Relaxed structures from a DFT study of a vacancy of O in HfZrO4 (Pc)

They can include metastable forms and reference structures, such as a clean host or a free molecule. Learned potentials proposed many of the starting structures, and made any amorphous part.

A periodic cell (Hf24O95Zr24, charge +2), relaxed in HSE06:
143
Lattice="-5.2703 -10.0914 5.0721 -5.2277 5.0457 -10.1443 5.2845 -5.0457 -10.1443" pbc="T T T"
Zr -0.077 -1.181 -17.754
O -1.382 -4.876 -16.461
O -1.362 0.162 -16.496
O -0.686 -2.228 -16.006
Hf -2.404 -1.217 -15.259
Hf -2.426 -6.224 -15.199
Hf 0.208 -3.887 -15.212
O -3.777 -0.233 -13.964
O -1.157 0.152 -13.986
O -3.797 -5.209 -13.943
O -1.166 -4.866 -13.944
O -4.528 -7.881 -13.415
O -1.894 -7.204 -13.395
O -4.53 -2.853 -13.419
O 0.754 -2.871 -13.432
O -1.871 -2.189 -13.447
Zr -2.665 1.092 -12.849
Zr -5.383 -6.21 -12.669
Zr -0.118 -6.215 -12.671
Zr 2.519 -3.876 -12.671
Zr -2.756 -3.849 -12.682
Zr -0.103 -1.214 -12.668
Zr -2.755 -8.843 -12.608
O -4.021 -10.257 -11.385
O -1.391 -9.91 -11.394
O -4.002 -5.197 -11.394
O 1.266 -5.232 -11.405
O 3.922 -4.885 -11.407
O -1.376 -4.834 -11.393
O -3.987 0.159 -11.388
O -1.409 0.17 -11.44
O -5.954 -7.229 -10.884
O -0.698 -7.235 -10.877
O 1.93 -2.854 -10.883
O -3.374 -2.754 -10.928
O -0.696 -2.185 -10.86
O -3.336 -7.873 -10.847
O -5.934 -2.15 -10.831
Hf -2.438 -11.263 -10.137
Hf -5.056 -8.902 -10.146
Hf 0.192 -8.907 -10.127
Hf -2.415 -6.195 -10.131
Hf 2.855 -6.224 -10.138
Hf -5.061 -3.866 -10.133
Hf 0.213 -3.872 -10.138
Hf -2.428 -1.158 -10.127
Hf -5.248 1.099 -10.048
O -3.807 -10.265 -8.869
O -1.185 -9.909 -8.87
O -3.804 -5.221 -8.873
O 1.484 -5.235 -8.881
O -6.431 -4.892 -8.867
O -1.167 -4.867 -8.864
O 4.11 -4.894 -8.877
O -3.857 -0.19 -8.875
O -1.207 0.2 -8.888
O -6.487 0.123 -8.821
O -4.4 2.274 -8.569
O 3.429 -7.3 -8.398
O -7.157 -7.243 -8.371
O -1.91 -2.175 -8.353
O -1.908 -12.281 -8.348
O -4.557 -7.916 -8.328
O 0.733 -7.906 -8.339
O -1.91 -7.223 -8.342
O -4.529 -2.888 -8.326
O 0.723 -2.874 -8.333
O -7.159 -2.224 -8.331
Zr -0.154 -11.286 -7.6
Zr -2.774 -8.904 -7.599
Zr 2.463 -8.925 -7.585
Zr -5.404 -6.233 -7.599
Zr -0.141 -6.236 -7.591
Zr -8.02 -3.883 -7.601
Zr -2.753 -3.874 -7.6
Zr 2.496 -3.862 -7.596
Zr -5.393 -1.232 -7.561
Zr -0.139 -1.187 -7.612
Zr -2.766 1.187 -7.612
O -4.041 -10.265 -6.328
O 1.217 -10.295 -6.318
O -1.417 -9.916 -6.324
O -9.187 -5.37 -6.282
O -4.018 -5.248 -6.318
O 1.225 -5.234 -6.332
O -1.395 -4.859 -6.307
O -6.579 -4.814 -6.308
O -4.021 -0.167 -6.341
O -1.392 0.188 -6.343
O -3.367 2.222 -5.868
O -0.711 -12.298 -5.79
O -3.419 -7.858 -5.806
O 1.895 -7.91 -5.816
O -6.245 -7.334 -5.843
O -0.742 -7.258 -5.808
O -8.578 -2.902 -5.788
O 1.934 -2.882 -5.774
O -3.325 -2.84 -5.813
O -5.953 -2.175 -5.761
O -0.692 -2.188 -5.798
Hf 0.202 -13.962 -5.059
Hf -2.45 -11.276 -5.065
Hf -5.091 -8.914 -5.082
Hf 0.166 -8.925 -5.063
Hf -2.437 -6.222 -5.051
Hf 0.183 -3.871 -5.064
Hf -5.008 -3.838 -5.065
Hf -2.427 -1.163 -5.071
Hf -7.593 -6.018 -4.944
O -3.85 -10.269 -3.816
O -1.212 -9.908 -3.8
O -3.802 -5.211 -3.786
O -1.162 -4.87 -3.77
O -6.417 -4.831 -3.787
O -3.81 -0.178 -3.811
O -1.193 0.175 -3.812
O -9.049 -5.152 -3.749
O -1.929 -12.265 -3.261
O -4.545 -7.898 -3.297
O -7.144 -7.203 -3.268
O -4.526 -2.85 -3.258
O -1.885 -2.193 -3.285
O -1.899 -7.219 -3.243
O 0.783 -2.877 -3.241
Zr -0.134 -1.202 -2.555
Zr -2.789 -8.919 -2.546
Zr -5.381 -6.243 -2.48
Zr -0.15 -6.232 -2.496
Zr -2.774 -3.853 -2.515
O -4.033 -10.286 -1.267
O -1.408 -9.88 -1.25
O -4.053 -5.221 -1.234
O -1.465 -4.9 -1.224
O -0.632 -2.239 -0.772
O -3.368 -7.908 -0.748
O -5.98 -7.242 -0.711
O -3.326 -2.854 -0.713
Hf -2.457 -11.268 -0.011
Hf -5.089 -8.931 0.006
Hf -2.506 -6.263 0.024
O -3.836 -10.276 1.27
O -3.854 -5.24 1.286
O -4.555 -7.93 1.816

A periodic cell (Hf24O95Zr24, charge +1, net moment 1 μB), relaxed in HSE06:
143
Lattice="-5.2703 -10.0914 5.0721 -5.2277 5.0457 -10.1443 5.2845 -5.0457 -10.1443" pbc="T T T"
Zr -0.116 -1.207 -17.768
O -1.363 -4.858 -16.476
O -1.366 0.184 -16.485
O -0.681 -2.186 -15.948
Hf -2.408 -6.216 -15.21
Hf 0.222 -3.863 -15.216
Hf -2.415 -1.185 -15.209
O -1.137 0.195 -13.951
O -3.784 -5.224 -13.937
O -1.157 -4.856 -13.944
O -3.778 -0.173 -13.949
O -4.523 -7.925 -13.393
O -1.893 -7.223 -13.404
O -4.511 -2.862 -13.406
O 0.756 -2.82 -13.435
O -1.889 -2.164 -13.405
Zr -2.746 -8.909 -12.673
Zr -5.371 -6.229 -12.668
Zr -0.127 -6.22 -12.667
Zr -2.743 -3.857 -12.667
Zr 2.508 -3.857 -12.669
Zr -0.122 -1.172 -12.663
Zr -2.743 1.185 -12.674
O -4.013 -10.303 -11.416
O -1.389 -9.906 -11.389
O -4.005 -5.227 -11.395
O 1.244 -5.225 -11.405
O -1.382 -4.862 -11.4
O 3.876 -4.862 -11.406
O -3.999 -0.185 -11.407
O -1.372 0.188 -11.403
O -5.933 -7.231 -10.855
O -0.71 -7.238 -10.859
O -3.321 -2.862 -10.852
O 1.929 -2.865 -10.857
O -5.951 -2.193 -10.87
O -0.693 -2.19 -10.876
O -3.315 2.193 -10.877
O -3.353 -7.915 -10.847
Hf -5.093 -8.971 -10.232
Hf -2.427 -11.26 -10.124
Hf 0.201 -8.915 -10.137
Hf -2.447 -6.231 -10.146
Hf 2.826 -6.219 -10.145
Hf -5.06 -3.866 -10.142
Hf 0.188 -3.878 -10.138
Hf -2.425 -1.175 -10.136
Hf -5.053 1.169 -10.146
O -3.806 -10.106 -8.879
O -1.152 -9.923 -8.858
O -3.855 -5.285 -8.852
O 1.434 -5.233 -8.881
O -1.205 -4.879 -8.874
O 4.071 -4.872 -8.879
O -6.46 -4.839 -8.865
O -3.805 -0.186 -8.875
O -6.428 0.181 -8.877
O -1.175 0.177 -8.877
O -7.056 -7.255 -8.356
O -1.922 -12.241 -8.316
O 0.699 -7.915 -8.327
O -1.983 -7.236 -8.337
O 3.34 -7.226 -8.34
O -4.537 -2.885 -8.332
O 0.717 -2.872 -8.339
O -7.165 -2.168 -8.33
O -1.907 -2.183 -8.334
O -4.528 2.173 -8.349
Zr -0.117 -11.287 -7.591
Zr 2.49 -8.912 -7.599
Zr -0.151 -6.228 -7.598
Zr -5.43 -6.135 -7.565
Zr -2.772 -3.862 -7.596
Zr 2.473 -3.868 -7.613
Zr -8.037 -3.848 -7.603
Zr -5.391 -1.181 -7.6
Zr -0.137 -1.182 -7.6
Zr -2.762 1.18 -7.6
Zr -2.677 -8.941 -7.544
O -4.004 -10.278 -6.33
O 1.238 -10.274 -6.321
O -1.377 -9.925 -6.305
O -9.275 -5.227 -6.328
O -4.025 -5.207 -6.308
O 1.225 -5.236 -6.335
O -6.646 -4.863 -6.333
O -1.399 -4.865 -6.327
O -4.019 -0.178 -6.33
O -1.388 0.187 -6.332
O -0.706 -12.29 -5.787
O -3.361 -7.876 -5.843
O 1.92 -7.9 -5.788
O -0.729 -7.26 -5.815
O -5.961 -7.232 -5.812
O -8.593 -2.85 -5.793
O 1.932 -2.862 -5.798
O -3.328 -2.845 -5.793
O -5.961 -2.185 -5.789
O -0.7 -2.185 -5.791
O -3.329 2.197 -5.796
Hf 0.188 -13.968 -5.062
Hf -5.069 -8.914 -5.073
Hf 0.198 -8.915 -5.051
Hf -7.699 -6.228 -5.056
Hf -2.443 -6.213 -5.061
Hf 0.193 -3.865 -5.066
Hf -2.436 -1.167 -5.063
Hf -2.441 -11.291 -5.046
Hf -5.058 -3.846 -5.041
O -3.817 -10.265 -3.805
O -1.186 -9.917 -3.793
O -9.073 -5.226 -3.803
O -3.81 -5.216 -3.79
O -6.443 -4.865 -3.798
O -1.18 -4.866 -3.802
O -3.818 -0.163 -3.8
O -1.19 0.191 -3.802
O -1.921 -12.274 -3.252
O -4.541 -7.905 -3.277
O -7.17 -7.227 -3.268
O -1.914 -7.229 -3.277
O -4.541 -2.856 -3.256
O 0.742 -2.853 -3.271
O -1.91 -2.176 -3.265
Zr -2.776 -8.909 -2.527
Zr -5.404 -6.23 -2.521
Zr -0.149 -6.226 -2.528
Zr -2.773 -3.857 -2.519
Zr -0.149 -1.178 -2.528
O -4.031 -10.279 -1.26
O -4.038 -5.228 -1.252
O -1.405 -4.863 -1.258
O -1.407 -9.914 -1.25
O -3.353 -7.898 -0.726
O -5.985 -7.23 -0.711
O -3.354 -2.854 -0.717
O -0.721 -2.192 -0.723
Hf -2.449 -11.272 0.003
Hf -5.082 -8.921 -0.004
Hf -2.455 -6.218 0.007
O -3.829 -10.281 1.271
O -3.826 -5.224 1.276
O -4.567 -7.92 1.803

A periodic cell (Hf24O95Zr24), relaxed in HSE06:
143
Lattice="-5.2703 -10.0914 5.0721 -5.2277 5.0457 -10.1443 5.2845 -5.0457 -10.1443" pbc="T T T"
Zr -0.11 -1.179 -17.757
O -1.363 -4.856 -16.474
O -1.36 0.188 -16.488
O -0.676 -2.186 -15.944
Hf -2.402 -6.217 -15.211
Hf 0.224 -3.863 -15.213
Hf -2.407 -1.176 -15.218
O -3.791 -0.192 -13.951
O -3.779 -5.221 -13.946
O -1.14 -4.872 -13.945
O -1.166 0.183 -13.948
O -4.52 -7.913 -13.418
O -1.888 -7.221 -13.405
O -4.523 -2.871 -13.402
O 0.724 -2.853 -13.407
O -1.895 -2.175 -13.409
Zr -2.753 -8.907 -12.678
Zr -5.374 -6.23 -12.671
Zr -0.118 -6.231 -12.665
Zr -2.748 -3.857 -12.67
Zr 2.492 -3.84 -12.662
Zr -0.128 -1.175 -12.668
Zr -2.756 1.182 -12.673
O 3.893 -4.862 -11.478
O -4.007 -10.272 -11.407
O -1.377 -9.898 -11.404
O -4.009 -5.226 -11.401
O 1.247 -5.227 -11.403
O -1.381 -4.86 -11.4
O -4.009 -0.183 -11.402
O -1.381 0.188 -11.387
O -3.322 -7.898 -10.87
O -5.946 -7.232 -10.86
O -0.692 -7.233 -10.865
O -3.32 -2.853 -10.86
O -5.949 -2.188 -10.864
O -0.694 -2.188 -10.86
O -3.318 2.189 -10.865
O 1.94 -2.856 -10.839
Hf 2.844 -6.218 -10.165
Hf -2.42 -11.262 -10.147
Hf -5.051 -8.917 -10.141
Hf 0.202 -8.918 -10.139
Hf -2.429 -6.219 -10.138
Hf -5.056 -3.869 -10.137
Hf 0.199 -3.873 -10.137
Hf -2.428 -1.173 -10.129
Hf -5.055 1.185 -10.142
O -3.802 -10.271 -8.875
O -1.178 -9.917 -8.874
O -3.809 -5.225 -8.874
O 1.45 -5.228 -8.881
O -6.442 -4.864 -8.877
O -1.179 -4.866 -8.874
O 4.077 -4.861 -8.908
O -3.804 -0.175 -8.872
O -6.435 0.183 -8.877
O -1.174 0.183 -8.84
O -1.889 -12.295 -8.368
O -4.535 -7.915 -8.335
O 0.719 -7.922 -8.334
O -7.168 -7.219 -8.332
O -1.907 -7.225 -8.337
O 3.345 -7.214 -8.336
O -4.538 -2.868 -8.331
O 0.718 -2.868 -8.333
O -7.172 -2.172 -8.331
O -1.91 -2.173 -8.325
O -4.531 2.175 -8.329
Zr -0.134 -11.275 -7.599
Zr -2.766 -8.909 -7.598
Zr 2.493 -8.905 -7.604
Zr -5.396 -6.229 -7.602
Zr -0.135 -6.231 -7.603
Zr -8.022 -3.864 -7.602
Zr -2.765 -3.864 -7.595
Zr 2.492 -3.867 -7.612
Zr -5.392 -1.177 -7.6
Zr -0.13 -1.194 -7.587
Zr -2.768 1.187 -7.589
O -4.023 -10.276 -6.325
O 1.237 -10.276 -6.33
O -1.393 -9.91 -6.331
O -9.261 -5.226 -6.331
O -4.021 -5.237 -6.33
O 1.241 -5.235 -6.336
O -6.644 -4.858 -6.333
O -1.391 -4.871 -6.333
O -4.021 -0.183 -6.33
O -1.391 0.21 -6.243
O -0.711 -12.281 -5.795
O -3.334 -7.906 -5.787
O 1.925 -7.902 -5.792
O -5.959 -7.234 -5.79
O -0.705 -7.238 -5.79
O -3.323 -2.874 -5.783
O 1.925 -2.858 -5.801
O -8.583 -2.85 -5.795
O -5.954 -2.185 -5.792
O -0.705 -2.204 -5.805
O -3.34 2.202 -5.801
Hf 0.197 -13.961 -5.086
Hf -2.438 -11.26 -5.057
Hf -5.069 -8.916 -5.057
Hf 0.192 -8.916 -5.066
Hf -7.696 -6.219 -5.071
Hf -2.441 -6.221 -5.066
Hf -5.065 -3.871 -5.07
Hf 0.196 -3.879 -5.072
Hf -2.426 -1.183 -5.05
O -3.816 -10.267 -3.796
O -1.185 -9.913 -3.801
O -9.077 -5.225 -3.806
O -3.818 -5.219 -3.802
O -6.447 -4.863 -3.804
O -1.194 -4.859 -3.804
O -3.763 -0.144 -3.809
O -1.921 -12.264 -3.254
O -4.546 -7.909 -3.259
O -7.179 -7.221 -3.261
O -1.923 -7.219 -3.256
O -4.537 -2.853 -3.272
O 0.714 -2.888 -3.275
O -1.912 -2.144 -3.25
Zr -0.132 -1.171 -2.57
Zr -2.78 -8.904 -2.518
Zr -5.408 -6.227 -2.528
Zr -0.15 -6.226 -2.529
Zr -2.773 -3.857 -2.531
O -4.038 -10.277 -1.255
O -1.408 -9.908 -1.257
O -4.031 -5.226 -1.262
O -1.408 -4.858 -1.261
O -3.35 -7.914 -0.7
O -5.972 -7.228 -0.723
O -3.353 -2.852 -0.726
O -0.724 -2.185 -0.702
Hf -2.456 -11.269 0.002
Hf -5.1 -8.931 0.015
Hf -2.453 -6.22 0.003
O -3.854 -10.275 1.265
O -3.836 -5.233 1.268
O -4.593 -7.944 1.832

A periodic cell (Hf24O95Zr24, charge +2), relaxed in DD-r2SCAN (20.5% exact exchange):
143
Lattice="-5.2573 -10.0683 5.0593 -5.2122 5.0342 -10.1186 5.2723 -5.0342 -10.1186" pbc="T T T"
Zr -0.072 -1.176 -17.71
O -1.345 0.165 -16.454
O -1.366 -4.863 -16.421
O -0.677 -2.22 -15.955
Hf -2.416 -6.209 -15.163
Hf 0.211 -3.881 -15.175
Hf -2.394 -1.211 -15.219
O -1.155 0.157 -13.956
O -3.79 -5.205 -13.912
O -1.166 -4.849 -13.914
O -3.768 -0.237 -13.927
O -4.52 -7.875 -13.371
O -1.893 -7.177 -13.353
O -4.521 -2.857 -13.378
O 0.748 -2.877 -13.389
O -1.868 -2.175 -13.405
Zr -2.651 1.095 -12.814
Zr -2.743 -3.843 -12.653
Zr -2.742 -8.826 -12.579
Zr -5.364 -6.195 -12.64
Zr -0.112 -6.2 -12.64
Zr 2.517 -3.869 -12.64
Zr -0.097 -1.211 -12.638
O -3.998 -10.238 -11.357
O -1.375 -9.884 -11.366
O -3.979 -5.189 -11.366
O 1.274 -5.225 -11.375
O 3.923 -4.87 -11.379
O -1.36 -4.821 -11.366
O -3.963 0.154 -11.354
O -1.392 0.168 -11.413
O -3.36 -2.751 -10.893
O -3.319 -7.861 -10.808
O -5.93 -7.209 -10.846
O -0.689 -7.214 -10.838
O 1.931 -2.852 -10.844
O -0.688 -2.178 -10.819
O -5.911 -2.142 -10.791
Hf -2.428 -11.236 -10.113
Hf -5.039 -8.884 -10.123
Hf 0.195 -8.889 -10.102
Hf -2.406 -6.18 -10.108
Hf 2.85 -6.208 -10.115
Hf -5.044 -3.86 -10.109
Hf 0.215 -3.866 -10.113
Hf -2.42 -1.153 -10.103
Hf -5.229 1.095 -10.025
O -3.801 -10.25 -8.85
O -1.185 -9.879 -8.851
O -3.799 -5.218 -8.854
O 1.475 -5.232 -8.861
O 4.094 -4.875 -8.857
O -3.852 -0.199 -8.854
O -1.209 0.207 -8.87
O -6.418 -4.872 -8.849
O -1.169 -4.848 -8.846
O -6.472 0.13 -8.803
O -4.387 2.262 -8.544
O 3.418 -7.274 -8.369
O -1.908 -12.242 -8.318
O -4.549 -7.91 -8.3
O 0.727 -7.899 -8.309
O -7.141 -7.214 -8.345
O -1.909 -7.196 -8.313
O -4.522 -2.893 -8.296
O 0.716 -2.88 -8.302
O -7.146 -2.207 -8.3
O -1.911 -2.159 -8.322
Zr -0.149 -11.259 -7.583
Zr -2.762 -8.885 -7.582
Zr 2.461 -8.906 -7.566
Zr -5.384 -6.217 -7.584
Zr -0.136 -6.22 -7.574
Zr -7.994 -3.878 -7.583
Zr -2.742 -3.867 -7.581
Zr 2.494 -3.855 -7.578
Zr -0.135 -1.184 -7.595
Zr -2.754 1.182 -7.592
Zr -5.375 -1.229 -7.545
O 1.224 -10.276 -6.303
O -4.018 -10.246 -6.313
O -1.402 -9.89 -6.31
O -9.155 -5.36 -6.27
O -3.999 -5.239 -6.302
O 1.234 -5.227 -6.314
O -6.554 -4.806 -6.292
O -1.381 -4.845 -6.292
O -4.001 -0.17 -6.324
O -1.377 0.19 -6.328
O -0.703 -12.266 -5.763
O 1.896 -7.896 -5.789
O -3.406 -7.842 -5.782
O -6.232 -7.323 -5.823
O -0.734 -7.238 -5.783
O -8.549 -2.901 -5.761
O -3.311 -2.839 -5.787
O -0.684 -2.18 -5.772
O -3.353 2.212 -5.841
O 1.936 -2.88 -5.748
O -5.932 -2.168 -5.735
Hf -2.442 -11.248 -5.054
Hf -5.075 -8.899 -5.072
Hf 0.168 -8.907 -5.053
Hf 0.186 -3.865 -5.052
Hf -4.994 -3.833 -5.053
Hf -2.419 -1.159 -5.06
Hf 0.202 -13.932 -5.048
Hf -2.427 -6.206 -5.039
Hf -7.575 -6.007 -4.933
O -3.845 -10.254 -3.812
O -1.214 -9.879 -3.795
O -3.798 -5.208 -3.78
O -1.163 -4.853 -3.764
O -6.407 -4.814 -3.781
O -3.806 -0.187 -3.805
O -1.195 0.182 -3.807
O -9.03 -5.148 -3.745
O -4.539 -7.891 -3.282
O -1.887 -2.178 -3.269
O -1.93 -12.226 -3.244
O -7.129 -7.176 -3.249
O -1.898 -7.192 -3.227
O -4.52 -2.856 -3.24
O 0.776 -2.879 -3.226
Zr -0.132 -1.197 -2.551
Zr -2.779 -8.9 -2.542
Zr -5.363 -6.227 -2.476
Zr -0.144 -6.216 -2.49
Zr -2.764 -3.847 -2.51
O -4.012 -10.266 -1.266
O -1.394 -9.853 -1.249
O -4.032 -5.213 -1.231
O -1.452 -4.887 -1.223
O -0.628 -2.231 -0.762
O -3.354 -7.894 -0.736
O -5.959 -7.223 -0.697
O -3.312 -2.852 -0.7
Hf -2.449 -11.239 -0.014
Hf -5.074 -8.913 0.004
Hf -2.497 -6.246 0.022
O -3.831 -10.259 1.261
O -3.849 -5.235 1.28
O -4.55 -7.924 1.821

A periodic cell (Hf24O95Zr24, charge +1, net moment 1 μB), relaxed in DD-r2SCAN (20.5% exact exchange):
143
Lattice="-5.2573 -10.0683 5.0593 -5.2122 5.0342 -10.1186 5.2723 -5.0342 -10.1186" pbc="T T T"
Zr -0.113 -1.202 -17.725
O -1.35 -4.845 -16.435
O -1.354 0.185 -16.445
O -0.675 -2.178 -15.895
Hf -2.401 -6.2 -15.173
Hf 0.222 -3.858 -15.179
Hf -2.409 -1.181 -15.173
O -3.781 -5.221 -13.907
O -1.161 -4.838 -13.913
O -3.776 -0.182 -13.918
O -1.141 0.202 -13.92
O -1.896 -7.195 -13.36
O -4.507 -2.868 -13.364
O 0.746 -2.826 -13.392
O -1.891 -2.148 -13.362
O -4.519 -7.92 -13.348
Zr -2.737 -8.891 -12.643
Zr -5.356 -6.213 -12.639
Zr -0.124 -6.206 -12.639
Zr -2.735 -3.85 -12.637
Zr 2.503 -3.851 -12.639
Zr -0.12 -1.169 -12.633
Zr -2.736 1.179 -12.643
O -3.994 -10.283 -11.386
O -1.378 -9.881 -11.361
O -3.986 -5.219 -11.369
O 1.249 -5.217 -11.378
O -1.369 -4.848 -11.373
O 3.875 -4.848 -11.377
O -3.981 -0.19 -11.378
O -1.362 0.19 -11.374
O -3.339 -7.9 -10.807
O -5.914 -7.212 -10.815
O -0.703 -7.219 -10.82
O -3.308 -2.86 -10.813
O 1.928 -2.863 -10.818
O -5.932 -2.185 -10.831
O -0.687 -2.181 -10.836
O -3.304 2.182 -10.837
Hf -5.079 -8.951 -10.207
Hf -2.421 -11.232 -10.099
Hf 0.201 -8.898 -10.113
Hf -2.439 -6.214 -10.124
Hf 2.818 -6.203 -10.121
Hf -5.047 -3.862 -10.118
Hf 0.188 -3.872 -10.115
Hf -2.419 -1.172 -10.112
Hf -5.04 1.164 -10.121
O -3.806 -10.09 -8.856
O 1.422 -5.229 -8.862
O -1.208 -4.861 -8.857
O 4.052 -4.853 -8.861
O -3.803 -0.194 -8.857
O -6.42 0.187 -8.858
O -1.18 0.183 -8.858
O -1.157 -9.893 -8.84
O -3.848 -5.277 -8.838
O -6.447 -4.826 -8.847
O -1.927 -12.201 -8.285
O 0.69 -7.909 -8.297
O -7.049 -7.23 -8.326
O -1.983 -7.208 -8.306
O 3.324 -7.199 -8.309
O -4.533 -2.89 -8.302
O 0.706 -2.878 -8.308
O -7.154 -2.155 -8.301
O -1.909 -2.167 -8.304
O -4.525 2.155 -8.317
Zr -0.117 -11.261 -7.574
Zr 2.484 -8.894 -7.582
Zr -0.149 -6.214 -7.582
Zr -5.41 -6.13 -7.551
Zr -2.763 -3.855 -7.58
Zr 2.467 -3.862 -7.596
Zr -8.013 -3.843 -7.584
Zr -5.376 -1.179 -7.583
Zr -0.136 -1.179 -7.582
Zr -2.753 1.175 -7.582
Zr -2.671 -8.92 -7.527
O -3.987 -10.258 -6.314
O 1.241 -10.254 -6.306
O -1.367 -9.899 -6.292
O -9.243 -5.22 -6.312
O -4.006 -5.202 -6.296
O 1.23 -5.229 -6.32
O -6.62 -4.85 -6.317
O -1.387 -4.851 -6.312
O -4.001 -0.183 -6.315
O -1.377 0.189 -6.316
O -0.701 -12.258 -5.759
O -3.35 -7.863 -5.815
O 1.918 -7.887 -5.762
O -5.943 -7.215 -5.786
O -0.725 -7.24 -5.789
O 1.93 -2.861 -5.772
O -8.567 -2.85 -5.765
O -3.317 -2.845 -5.766
O -5.943 -2.178 -5.763
O -0.696 -2.178 -5.764
O -3.317 2.188 -5.769
Hf 0.186 -13.939 -5.05
Hf -5.057 -8.897 -5.058
Hf -2.437 -6.197 -5.05
Hf 0.191 -3.86 -5.055
Hf -2.431 -1.164 -5.052
Hf -2.436 -11.263 -5.036
Hf 0.195 -8.898 -5.04
Hf -7.68 -6.212 -5.046
Hf -5.047 -3.843 -5.033
O -3.816 -10.251 -3.798
O -1.192 -9.887 -3.788
O -9.058 -5.223 -3.797
O -3.81 -5.214 -3.786
O -6.436 -4.847 -3.792
O -1.187 -4.848 -3.797
O -3.817 -0.172 -3.794
O -1.196 0.197 -3.796
O -4.539 -7.899 -3.257
O -7.16 -7.201 -3.251
O -1.918 -7.202 -3.26
O 0.729 -2.859 -3.253
O -1.925 -12.235 -3.234
O -4.539 -2.863 -3.239
O -1.915 -2.16 -3.246
Zr -2.769 -8.891 -2.521
Zr -5.391 -6.215 -2.516
Zr -0.149 -6.211 -2.524
Zr -2.766 -3.851 -2.516
Zr -0.149 -1.175 -2.523
O -4.014 -10.26 -1.257
O -1.395 -4.85 -1.256
O -1.397 -9.889 -1.248
O -4.02 -5.22 -1.25
O -3.342 -7.885 -0.711
O -5.969 -7.21 -0.696
O -3.343 -2.852 -0.704
O -0.717 -2.183 -0.708
Hf -2.445 -11.245 0.001
Hf -5.071 -8.904 -0.005
Hf -2.451 -6.203 0.005
O -3.828 -10.266 1.265
O -3.826 -5.221 1.268
O -4.565 -7.915 1.81
